Relaxed surfaces of AlIr2Be2Au4 (I4/mmm)

Miller indices refer to the conventional cell with roughly a = 2.9 Å, c = 29.7 Å. A slab's termination, or an adsorbate's site, needn't be the most stable one. Unless it was free, the lattice is the bulk crystal's, which may come from another functional.

A (001) slab (1 Al, 4 Au, 2 Be and 2 Ir atoms), relaxed in RPBE:
9
Lattice="2.9419 0 0 0 2.9419 0 0 0 27.4329" pbc="T T F"
Au 0 0 7.196
Au 1.471 1.471 9.339
Be 0 0 10.926
Ir 1.471 1.471 12.153
Al 0 0 13.716
Ir 1.471 1.471 15.28
Be 0 0 16.507
Au 1.471 1.471 18.094
Au 0 0 20.237

A (001) slab with H added as an adsorbate (5 Al, 20 Au, 10 Be, 1 H and 10 Ir atoms), relaxed in RPBE with the first 25 atoms held:
46
Lattice="2.9419 5.8838 0 -5.8838 2.9419 0 0 0 27.4329" pbc="T T F"
Au 0 0 5.946
Au -2.942 2.942 5.946
Au 0 2.942 5.946
Au -2.942 5.884 5.946
Au 0 5.884 5.946
Au -1.471 1.471 8.089
Au -4.413 4.413 8.089
Au -1.471 4.413 8.089
Au 1.471 4.413 8.089
Au -1.471 7.355 8.089
Be 0 0 9.676
Be -2.942 2.942 9.676
Be 0 2.942 9.676
Be -2.942 5.884 9.676
Be 0 5.884 9.676
Ir -1.471 1.471 10.903
Ir -4.413 4.413 10.903
Ir -1.471 4.413 10.903
Ir 1.471 4.413 10.903
Ir -1.471 7.355 10.903
Al 0 0 12.466
Al -2.942 2.942 12.466
Al 0 2.942 12.466
Al -2.942 5.884 12.466
Al 0 5.884 12.466
Ir -1.469 1.47 14.02
Ir -4.415 4.414 14.02
Ir -1.473 4.412 14.036
Ir 1.471 4.413 14.036
Ir -1.469 7.355 14.036
Be -2.942 2.942 15.247
Be -2.937 5.888 15.249
Be -0.004 5.88 15.249
Be -0.003 0.007 15.266
Be 0.003 2.935 15.266
Au -1.48 1.449 16.834
Au -4.404 4.435 16.834
Au -1.447 4.377 16.848
Au -1.495 7.39 16.848
Au 1.471 4.413 16.869
Au -2.942 2.942 18.942
Au -2.923 5.899 18.958
Au -0.019 5.869 18.958
Au 0.003 2.972 19.104
Au -2.945 8.796 19.104
H 0 1.471 20.064

A (001) slab with H added as an adsorbate (5 Al, 20 Au, 10 Be, 1 H and 10 Ir atoms), relaxed in RPBE with the first 25 atoms held:
46
Lattice="2.9419 5.8838 0 -5.8838 2.9419 0 0 0 27.4329" pbc="T T F"
Au 0 0 5.946
Au -2.942 2.942 5.946
Au 0 2.942 5.946
Au -2.942 5.884 5.946
Au 0 5.884 5.946
Au -1.471 1.471 8.089
Au -4.413 4.413 8.089
Au -1.471 4.413 8.089
Au 1.471 4.413 8.089
Au -1.471 7.355 8.089
Be 0 0 9.676
Be -2.942 2.942 9.676
Be 0 2.942 9.676
Be -2.942 5.884 9.676
Be 0 5.884 9.676
Ir -1.471 1.471 10.903
Ir -4.413 4.413 10.903
Ir -1.471 4.413 10.903
Ir 1.471 4.413 10.903
Ir -1.471 7.355 10.903
Al 0 0 12.466
Al -2.942 2.942 12.466
Al 0 2.942 12.466
Al -2.942 5.884 12.466
Al 0 5.884 12.466
Ir -1.471 1.471 14.023
Ir -4.412 4.412 14.024
Ir -1.471 4.413 14.04
Ir 1.47 4.413 14.023
Ir -1.471 7.354 14.023
Be -2.949 2.935 15.247
Be 0.007 2.935 15.247
Be -2.949 5.891 15.248
Be 0.007 5.89 15.248
Be 0 0 15.288
Au -1.47 4.411 16.834
Au -1.457 1.44 16.855
Au -4.443 4.399 16.855
Au 1.502 4.431 16.856
Au -1.488 7.385 16.856
Au -2.928 2.932 18.957
Au 0.008 2.955 18.955
Au -2.952 5.865 18.956
Au -0.02 5.892 18.956
Au 2.936 5.879 19.245
H -5.874 2.955 20.853

A (001) slab with O added as an adsorbate (5 Al, 20 Au, 10 Be, 10 Ir and 1 O atoms), relaxed in RPBE with the first 25 atoms held:
46
Lattice="2.9419 5.8838 0 -5.8838 2.9419 0 0 0 27.4329" pbc="T T F"
Au 0 0 5.946
Au -2.942 2.942 5.946
Au 0 2.942 5.946
Au -2.942 5.884 5.946
Au 0 5.884 5.946
Au -1.471 1.471 8.089
Au -4.413 4.413 8.089
Au -1.471 4.413 8.089
Au 1.471 4.413 8.089
Au -1.471 7.355 8.089
Be 0 0 9.676
Be -2.942 2.942 9.676
Be 0 2.942 9.676
Be -2.942 5.884 9.676
Be 0 5.884 9.676
Ir -1.471 1.471 10.903
Ir -4.413 4.413 10.903
Ir -1.471 4.413 10.903
Ir 1.471 4.413 10.903
Ir -1.471 7.355 10.903
Al 0 0 12.466
Al -2.942 2.942 12.466
Al 0 2.942 12.466
Al -2.942 5.884 12.466
Al 0 5.884 12.466
Ir -1.467 1.47 14.029
Ir -4.417 4.414 14.029
Ir -1.475 4.415 14.025
Ir 1.471 4.413 14.022
Ir -1.467 7.353 14.025
Be -2.942 2.942 15.256
Be 0.005 2.956 15.261
Be -2.94 5.894 15.251
Be -0.003 5.873 15.25
Be -2.947 8.812 15.261
Au -1.472 1.455 16.835
Au -4.417 4.429 16.833
Au -1.444 4.383 16.829
Au -1.505 7.384 16.828
Au 1.466 4.412 16.857
Au -2.947 2.942 18.903
Au -2.923 5.849 18.914
Au -0.028 5.917 18.913
Au -0.004 3.096 19.109
Au -2.945 8.67 19.11
O 0.008 1.471 20.356

A (001) slab with O added as an adsorbate (5 Al, 20 Au, 10 Be, 10 Ir and 1 O atoms), relaxed in RPBE with the first 25 atoms held:
46
Lattice="2.9419 5.8838 0 -5.8838 2.9419 0 0 0 27.4329" pbc="T T F"
Au 0 0 5.946
Au -2.942 2.942 5.946
Au 0 2.942 5.946
Au -2.942 5.884 5.946
Au 0 5.884 5.946
Au -1.471 1.471 8.089
Au -4.413 4.413 8.089
Au -1.471 4.413 8.089
Au 1.471 4.413 8.089
Au -1.471 7.355 8.089
Be 0 0 9.676
Be -2.942 2.942 9.676
Be 0 2.942 9.676
Be -2.942 5.884 9.676
Be 0 5.884 9.676
Ir -1.471 1.471 10.903
Ir -4.413 4.413 10.903
Ir -1.471 4.413 10.903
Ir 1.471 4.413 10.903
Ir -1.471 7.355 10.903
Al 0 0 12.466
Al -2.942 2.942 12.466
Al 0 2.942 12.466
Al -2.942 5.884 12.466
Al 0 5.884 12.466
Ir -1.474 1.472 14.014
Ir -4.412 4.409 14.03
Ir -1.471 4.415 14.026
Ir 1.47 4.412 14.031
Ir -1.475 7.354 14.043
Be -2.94 2.946 15.241
Be 0.007 2.935 15.233
Be 0.01 5.882 15.244
Be -5.877 2.947 15.251
Be -2.948 5.885 15.25
Au -1.424 1.455 16.794
Au -1.486 4.424 16.791
Au 1.48 4.403 16.812
Au -1.397 7.379 16.818
Au -4.411 4.416 16.853
Au -0.044 2.588 19.024
O -1.108 7.447 19.007
Au -2.802 3.329 19.119
Au 2.095 5.866 19.147
Au -3.268 6.089 19.149
Au -0.593 5.22 19.345
